Relaxed structures from a DFT study of the reaction SiH4(g) + H* → SiH3* + H2(g) (exchange with a surface group; the molecule's Si atom gives one of its own H atoms to the leaving group, and takes the surface's) at a surface Si atom that is rebonded to a step on H-covered Si(001)-2×1 with rebonded SB steps

They can include metastable forms and reference structures, such as a clean host or a free molecule. Learned potentials proposed many of the starting structures, and made any amorphous part.

A slab (H96Si205), relaxed in r2SCAN+rVV10 with the first 128 atoms held:
301
Lattice="15.3748 0 0 0 30.7495 0 0 0 30" pbc="T T F"
H 1.922 0.789 6
H 5.766 0.789 6
H 9.609 0.789 6
H 13.453 0.789 6
H 1.922 3.055 6
H 5.766 3.055 6
H 9.609 3.055 6
H 13.453 3.055 6
H 1.922 4.633 6
H 5.766 4.633 6
H 9.609 4.633 6
H 13.453 4.633 6
H 1.922 6.899 6
H 5.766 6.899 6
H 9.609 6.899 6
H 13.453 6.899 6
H 1.922 8.476 6
H 5.766 8.476 6
H 9.609 8.476 6
H 13.453 8.476 6
H 1.922 10.742 6
H 5.766 10.742 6
H 9.609 10.742 6
H 13.453 10.742 6
H 1.922 12.32 6
H 5.766 12.32 6
H 9.609 12.32 6
H 13.453 12.32 6
H 1.922 14.586 6
H 5.766 14.586 6
H 9.609 14.586 6
H 13.453 14.586 6
H 1.922 16.164 6
H 5.766 16.164 6
H 9.609 16.164 6
H 13.453 16.164 6
H 1.922 18.43 6
H 5.766 18.43 6
H 9.609 18.43 6
H 13.453 18.43 6
H 1.922 20.007 6
H 5.766 20.007 6
H 9.609 20.007 6
H 13.453 20.007 6
H 1.922 22.273 6
H 5.766 22.273 6
H 9.609 22.273 6
H 13.453 22.273 6
H 1.922 23.851 6
H 5.766 23.851 6
H 9.609 23.851 6
H 13.453 23.851 6
H 1.922 26.117 6
H 5.766 26.117 6
H 9.609 26.117 6
H 13.453 26.117 6
H 1.922 27.695 6
H 5.766 27.695 6
H 9.609 27.695 6
H 13.453 27.695 6
H 1.922 29.961 6
H 5.766 29.961 6
H 9.609 29.961 6
H 13.453 29.961 6
Si 1.922 1.922 6.968
Si 5.766 1.922 6.968
Si 9.609 1.922 6.968
Si 13.453 1.922 6.968
Si 1.922 5.766 6.968
Si 5.766 5.766 6.968
Si 9.609 5.766 6.968
Si 13.453 5.766 6.968
Si 1.922 9.609 6.968
Si 5.766 9.609 6.968
Si 9.609 9.609 6.968
Si 13.453 9.609 6.968
Si 1.922 13.453 6.968
Si 5.766 13.453 6.968
Si 9.609 13.453 6.968
Si 13.453 13.453 6.968
Si 1.922 17.297 6.968
Si 5.766 17.297 6.968
Si 9.609 17.297 6.968
Si 13.453 17.297 6.968
Si 1.922 21.14 6.968
Si 5.766 21.14 6.968
Si 9.609 21.14 6.968
Si 13.453 21.14 6.968
Si 1.922 24.984 6.968
Si 5.766 24.984 6.968
Si 9.609 24.984 6.968
Si 13.453 24.984 6.968
Si 1.922 28.828 6.968
Si 5.766 28.828 6.968
Si 9.609 28.828 6.968
Si 13.453 28.828 6.968
Si 0 1.922 8.327
Si 3.844 1.922 8.327
Si 7.687 1.922 8.327
Si 11.531 1.922 8.327
Si 0 5.766 8.327
Si 3.844 5.766 8.327
Si 7.687 5.766 8.327
Si 11.531 5.766 8.327
Si 0 9.609 8.327
Si 3.844 9.609 8.327
Si 7.687 9.609 8.327
Si 11.531 9.609 8.327
Si 0 13.453 8.327
Si 3.844 13.453 8.327
Si 7.687 13.453 8.327
Si 11.531 13.453 8.327
Si 0 17.297 8.327
Si 3.844 17.297 8.327
Si 7.687 17.297 8.327
Si 11.531 17.297 8.327
Si 0 21.14 8.327
Si 3.844 21.14 8.327
Si 7.687 21.14 8.327
Si 11.531 21.14 8.327
Si 0 24.984 8.327
Si 3.844 24.984 8.327
Si 7.687 24.984 8.327
Si 11.531 24.984 8.327
Si 0 28.828 8.327
Si 3.844 28.828 8.327
Si 7.687 28.828 8.327
Si 11.531 28.828 8.327
Si 0 3.844 9.63
Si 3.844 3.844 9.63
Si 7.688 3.844 9.63
Si 11.531 3.844 9.63
Si 3.863 11.526 9.616
Si 7.668 11.526 9.616
Si 11.551 11.526 9.616
Si 15.355 11.526 9.615
Si 3.863 26.911 9.616
Si 7.668 26.911 9.615
Si 11.551 26.911 9.616
Si 15.355 26.911 9.616
Si 3.869 15.38 9.669
Si 7.662 15.38 9.669
Si 11.556 15.381 9.668
Si 15.349 15.381 9.668
Si 3.877 19.218 9.711
Si 7.655 19.218 9.711
Si 11.564 19.218 9.711
Si 15.342 19.218 9.711
Si 3.869 23.056 9.669
Si 7.662 23.057 9.669
Si 11.556 23.056 9.669
Si 15.35 23.056 9.669
Si 3.846 7.718 9.795
Si 7.685 7.718 9.795
Si 11.533 7.718 9.795
Si 15.373 7.718 9.794
Si 3.846 30.719 9.795
Si 7.685 30.719 9.794
Si 11.533 30.719 9.794
Si 15.373 30.719 9.795
Si 1.922 3.844 10.944
Si 5.766 3.844 10.944
Si 9.609 3.844 10.944
Si 13.453 3.844 10.944
Si 1.921 11.497 10.868
Si 9.61 11.497 10.869
Si 1.922 26.94 10.869
Si 9.609 26.94 10.869
Si 5.766 11.58 10.958
Si 13.453 11.58 10.958
Si 1.921 15.382 10.951
Si 9.61 15.381 10.952
Si 1.922 19.219 11.006
Si 9.609 19.218 11.006
Si 1.922 23.056 10.953
Si 9.609 23.056 10.953
Si 5.766 26.857 10.958
Si 13.453 26.857 10.958
Si 5.766 15.427 11.073
Si 13.453 15.428 11.073
Si 5.766 23.009 11.073
Si 13.453 23.009 11.073
Si 1.922 7.757 11.234
Si 5.766 7.778 11.246
Si 9.609 7.758 11.234
Si 13.453 7.778 11.245
Si 5.766 19.218 11.174
Si 13.453 19.218 11.174
Si 1.922 30.679 11.234
Si 5.766 30.659 11.245
Si 9.609 30.679 11.234
Si 13.453 30.659 11.245
Si 1.919 13.395 12.157
Si 9.61 13.394 12.159
Si 1.922 25.043 12.161
Si 9.609 25.043 12.161
Si 5.766 13.47 12.34
Si 13.453 13.47 12.339
Si 1.921 17.269 12.303
Si 9.609 17.269 12.304
Si 1.922 21.168 12.304
Si 9.609 21.168 12.304
Si 5.766 24.966 12.338
Si 13.453 24.966 12.338
Si 1.922 2.01 12.428
Si 5.766 2.004 12.426
Si 9.609 2.01 12.428
Si 13.453 2.003 12.426
Si 1.922 5.678 12.428
Si 5.766 5.684 12.426
Si 9.609 5.678 12.428
Si 13.453 5.684 12.426
Si 1.921 9.848 12.526
Si 9.609 9.849 12.526
Si 1.922 28.588 12.525
Si 9.609 28.588 12.525
Si 5.767 9.881 12.56
Si 13.453 9.88 12.56
Si 5.766 17.272 12.555
Si 13.453 17.272 12.556
Si 5.766 21.164 12.556
Si 13.453 21.164 12.556
Si 5.766 28.558 12.559
Si 13.453 28.557 12.559
Si -0.001 2.638 13.641
Si 3.845 2.638 13.641
Si 7.686 2.638 13.641
Si 11.533 2.638 13.641
Si 3.845 5.049 13.641
Si 7.686 5.049 13.642
Si 11.533 5.049 13.641
Si 15.373 5.049 13.641
Si 0.063 13.134 13.567
Si 3.777 13.135 13.562
Si 7.752 13.134 13.566
Si 11.468 13.134 13.567
Si 0.063 25.303 13.567
Si 3.781 25.303 13.567
Si 7.75 25.303 13.567
Si 11.469 25.303 13.567
Si 0.024 10.636 13.737
Si 3.819 10.639 13.733
Si 7.713 10.637 13.737
Si 11.507 10.635 13.736
Si 0.024 27.802 13.736
Si 3.82 27.802 13.736
Si 7.711 27.802 13.736
Si 11.507 27.802 13.736
Si 0.116 17.18 13.804
Si 3.728 17.181 13.802
Si 7.803 17.18 13.805
Si 11.415 17.18 13.804
Si 0.116 21.256 13.804
Si 3.728 21.256 13.804
Si 7.803 21.256 13.804
Si 11.415 21.256 13.804
Si 0.714 15.067 14.902
Si 3.134 15.067 14.896
Si 8.398 15.066 14.9
Si 10.819 15.067 14.901
Si 0.712 23.37 14.9
Si 3.132 23.37 14.9
Si 8.399 23.369 14.9
Si 10.819 23.369 14.9
H -0.001 2.112 15.039
H 3.845 2.112 15.039
H 7.687 2.112 15.039
H 11.532 2.112 15.039
H -0.001 5.575 15.039
H 3.844 5.576 15.039
H 7.687 5.576 15.039
H 11.532 5.575 15.039
Si 0.715 19.218 14.98
Si 3.13 19.218 14.98
Si 8.402 19.218 14.98
Si 10.817 19.218 14.98
H 0.04 10.145 15.147
H 7.727 10.15 15.148
H 11.491 10.144 15.146
H 3.808 10.152 15.146
H 0.039 28.293 15.146
H 3.804 28.293 15.146
H 7.727 28.293 15.146
H 11.492 28.293 15.146
H 5.781 12.608 15.917
H 0.23 15.067 16.315
H 3.629 15.065 16.307
H 7.911 15.062 16.313
H 11.304 15.067 16.314
H 0.227 23.369 16.313
H 3.617 23.369 16.313
H 7.914 23.369 16.313
H 11.304 23.369 16.313
H 0.222 19.218 16.39
H 3.624 19.217 16.39
H 7.909 19.218 16.39
H 11.31 19.218 16.39
H 3.793 12.255 17.25
Si 5.27 12.356 17.29
H 5.847 11.087 17.794
H 5.675 13.476 18.171

A slab (H94Si205), relaxed in r2SCAN+rVV10 with the first 128 atoms held:
299
Lattice="15.3748 0 0 0 30.7495 0 0 0 30" pbc="T T F"
H 1.922 0.789 6
H 5.766 0.789 6
H 9.609 0.789 6
H 13.453 0.789 6
H 1.922 3.055 6
H 5.766 3.055 6
H 9.609 3.055 6
H 13.453 3.055 6
H 1.922 4.633 6
H 5.766 4.633 6
H 9.609 4.633 6
H 13.453 4.633 6
H 1.922 6.899 6
H 5.766 6.899 6
H 9.609 6.899 6
H 13.453 6.899 6
H 1.922 8.476 6
H 5.766 8.476 6
H 9.609 8.476 6
H 13.453 8.476 6
H 1.922 10.742 6
H 5.766 10.742 6
H 9.609 10.742 6
H 13.453 10.742 6
H 1.922 12.32 6
H 5.766 12.32 6
H 9.609 12.32 6
H 13.453 12.32 6
H 1.922 14.586 6
H 5.766 14.586 6
H 9.609 14.586 6
H 13.453 14.586 6
H 1.922 16.164 6
H 5.766 16.164 6
H 9.609 16.164 6
H 13.453 16.164 6
H 1.922 18.43 6
H 5.766 18.43 6
H 9.609 18.43 6
H 13.453 18.43 6
H 1.922 20.007 6
H 5.766 20.007 6
H 9.609 20.007 6
H 13.453 20.007 6
H 1.922 22.273 6
H 5.766 22.273 6
H 9.609 22.273 6
H 13.453 22.273 6
H 1.922 23.851 6
H 5.766 23.851 6
H 9.609 23.851 6
H 13.453 23.851 6
H 1.922 26.117 6
H 5.766 26.117 6
H 9.609 26.117 6
H 13.453 26.117 6
H 1.922 27.695 6
H 5.766 27.695 6
H 9.609 27.695 6
H 13.453 27.695 6
H 1.922 29.961 6
H 5.766 29.961 6
H 9.609 29.961 6
H 13.453 29.961 6
Si 1.922 1.922 6.968
Si 5.766 1.922 6.968
Si 9.609 1.922 6.968
Si 13.453 1.922 6.968
Si 1.922 5.766 6.968
Si 5.766 5.766 6.968
Si 9.609 5.766 6.968
Si 13.453 5.766 6.968
Si 1.922 9.609 6.968
Si 5.766 9.609 6.968
Si 9.609 9.609 6.968
Si 13.453 9.609 6.968
Si 1.922 13.453 6.968
Si 5.766 13.453 6.968
Si 9.609 13.453 6.968
Si 13.453 13.453 6.968
Si 1.922 17.297 6.968
Si 5.766 17.297 6.968
Si 9.609 17.297 6.968
Si 13.453 17.297 6.968
Si 1.922 21.14 6.968
Si 5.766 21.14 6.968
Si 9.609 21.14 6.968
Si 13.453 21.14 6.968
Si 1.922 24.984 6.968
Si 5.766 24.984 6.968
Si 9.609 24.984 6.968
Si 13.453 24.984 6.968
Si 1.922 28.828 6.968
Si 5.766 28.828 6.968
Si 9.609 28.828 6.968
Si 13.453 28.828 6.968
Si 0 1.922 8.327
Si 3.844 1.922 8.327
Si 7.687 1.922 8.327
Si 11.531 1.922 8.327
Si 0 5.766 8.327
Si 3.844 5.766 8.327
Si 7.687 5.766 8.327
Si 11.531 5.766 8.327
Si 0 9.609 8.327
Si 3.844 9.609 8.327
Si 7.687 9.609 8.327
Si 11.531 9.609 8.327
Si 0 13.453 8.327
Si 3.844 13.453 8.327
Si 7.687 13.453 8.327
Si 11.531 13.453 8.327
Si 0 17.297 8.327
Si 3.844 17.297 8.327
Si 7.687 17.297 8.327
Si 11.531 17.297 8.327
Si 0 21.14 8.327
Si 3.844 21.14 8.327
Si 7.687 21.14 8.327
Si 11.531 21.14 8.327
Si 0 24.984 8.327
Si 3.844 24.984 8.327
Si 7.687 24.984 8.327
Si 11.531 24.984 8.327
Si 0 28.828 8.327
Si 3.844 28.828 8.327
Si 7.687 28.828 8.327
Si 11.531 28.828 8.327
Si 0 3.844 9.63
Si 3.844 3.844 9.63
Si 7.688 3.844 9.63
Si 11.531 3.844 9.63
Si 3.862 11.527 9.614
Si 7.668 11.526 9.616
Si 11.552 11.527 9.615
Si 15.355 11.526 9.615
Si 3.863 26.911 9.616
Si 7.668 26.911 9.615
Si 11.551 26.911 9.616
Si 15.355 26.911 9.616
Si 3.868 15.38 9.669
Si 7.663 15.38 9.669
Si 11.556 15.38 9.669
Si 15.35 15.38 9.669
Si 3.876 19.218 9.711
Si 7.654 19.218 9.711
Si 11.564 19.218 9.711
Si 15.342 19.218 9.711
Si 3.868 23.057 9.669
Si 7.662 23.056 9.669
Si 11.556 23.057 9.669
Si 15.35 23.057 9.669
Si 3.846 7.718 9.795
Si 7.686 7.718 9.794
Si 11.533 7.718 9.795
Si 15.373 7.718 9.794
Si 3.846 30.719 9.795
Si 7.686 30.719 9.794
Si 11.533 30.719 9.794
Si 15.373 30.719 9.795
Si 1.922 3.844 10.944
Si 5.766 3.844 10.945
Si 9.609 3.844 10.945
Si 13.453 3.843 10.944
Si 1.922 11.497 10.869
Si 9.61 11.497 10.867
Si 1.922 26.939 10.869
Si 9.609 26.94 10.869
Si 5.764 11.58 10.956
Si 13.453 11.58 10.957
Si 1.922 15.38 10.953
Si 9.61 15.381 10.953
Si 1.922 19.218 11.006
Si 9.609 19.218 11.006
Si 1.922 23.056 10.953
Si 9.609 23.056 10.953
Si 5.766 26.857 10.958
Si 13.453 26.857 10.958
Si 5.765 15.428 11.072
Si 13.453 15.427 11.073
Si 5.766 23.009 11.073
Si 13.453 23.008 11.073
Si 1.922 7.758 11.234
Si 5.766 7.777 11.245
Si 9.608 7.757 11.235
Si 13.453 7.777 11.244
Si 5.765 19.218 11.174
Si 13.453 19.218 11.174
Si 1.922 30.679 11.234
Si 5.766 30.659 11.245
Si 9.61 30.679 11.234
Si 13.453 30.659 11.245
Si 1.922 13.393 12.162
Si 9.613 13.393 12.16
Si 1.922 25.043 12.161
Si 9.61 25.043 12.161
Si 5.763 13.469 12.337
Si 13.453 13.47 12.338
Si 1.922 17.269 12.304
Si 9.61 17.269 12.304
Si 1.922 21.167 12.304
Si 9.609 21.168 12.304
Si 5.766 24.966 12.338
Si 13.453 24.966 12.338
Si 1.922 2.01 12.429
Si 5.765 2.003 12.426
Si 9.61 2.009 12.428
Si 13.453 2.003 12.426
Si 1.922 5.678 12.428
Si 5.766 5.684 12.428
Si 9.608 5.678 12.43
Si 13.453 5.684 12.426
Si 1.923 9.849 12.524
Si 9.607 9.85 12.523
Si 1.922 28.588 12.525
Si 9.609 28.588 12.525
Si 5.767 9.88 12.555
Si 13.453 9.879 12.558
Si 5.766 17.272 12.555
Si 13.453 17.272 12.556
Si 5.765 21.164 12.556
Si 13.453 21.164 12.556
Si 5.765 28.557 12.559
Si 13.453 28.557 12.559
Si -0.001 2.638 13.642
Si 3.845 2.639 13.642
Si 7.686 2.637 13.641
Si 11.533 2.639 13.641
Si 3.845 5.05 13.642
Si 7.686 5.047 13.644
Si 11.532 5.05 13.642
Si 15.373 5.049 13.641
Si 0.063 13.133 13.567
Si 3.781 13.131 13.569
Si 7.75 13.135 13.561
Si 11.469 13.132 13.569
Si 0.063 25.303 13.567
Si 3.781 25.303 13.567
Si 7.75 25.303 13.566
Si 11.469 25.303 13.567
Si 0.024 10.634 13.736
Si 3.822 10.632 13.737
Si 7.71 10.633 13.746
Si 11.508 10.632 13.735
Si 0.024 27.802 13.736
Si 3.82 27.802 13.736
Si 7.711 27.802 13.737
Si 11.507 27.801 13.736
Si 0.116 17.18 13.804
Si 3.728 17.18 13.803
Si 7.803 17.181 13.803
Si 11.416 17.18 13.804
Si 0.116 21.256 13.804
Si 3.728 21.256 13.804
Si 7.803 21.256 13.804
Si 11.416 21.256 13.804
Si 0.712 15.067 14.9
Si 3.133 15.067 14.9
Si 8.398 15.066 14.899
Si 10.819 15.066 14.901
Si 0.712 23.369 14.9
Si 3.133 23.369 14.901
Si 8.399 23.369 14.9
Si 10.82 23.369 14.9
H 0 2.113 15.04
H 3.845 2.113 15.039
H 7.686 2.11 15.038
H 11.531 2.113 15.039
H 0 5.575 15.039
H 3.844 5.576 15.04
H 7.686 5.567 15.043
H 11.533 5.575 15.04
Si 0.714 19.218 14.981
Si 3.129 19.218 14.98
Si 8.402 19.218 14.98
Si 10.817 19.218 14.98
H 0.04 10.142 15.145
H 3.801 10.138 15.145
H 11.498 10.138 15.144
H 0.039 28.293 15.146
H 3.804 28.294 15.145
H 7.727 28.293 15.146
H 11.492 28.292 15.146
H 7.724 8.346 15.933
Si 7.717 9.833 15.94
H 0.228 15.067 16.313
H 3.617 15.067 16.314
H 7.913 15.065 16.313
H 11.302 15.067 16.314
H 0.228 23.368 16.313
H 3.616 23.369 16.314
H 7.915 23.369 16.313
H 11.304 23.369 16.314
H 0.221 19.218 16.391
H 3.622 19.217 16.39
H 7.909 19.219 16.39
H 11.31 19.219 16.391
H 6.506 10.3 16.664
H 8.919 10.312 16.671
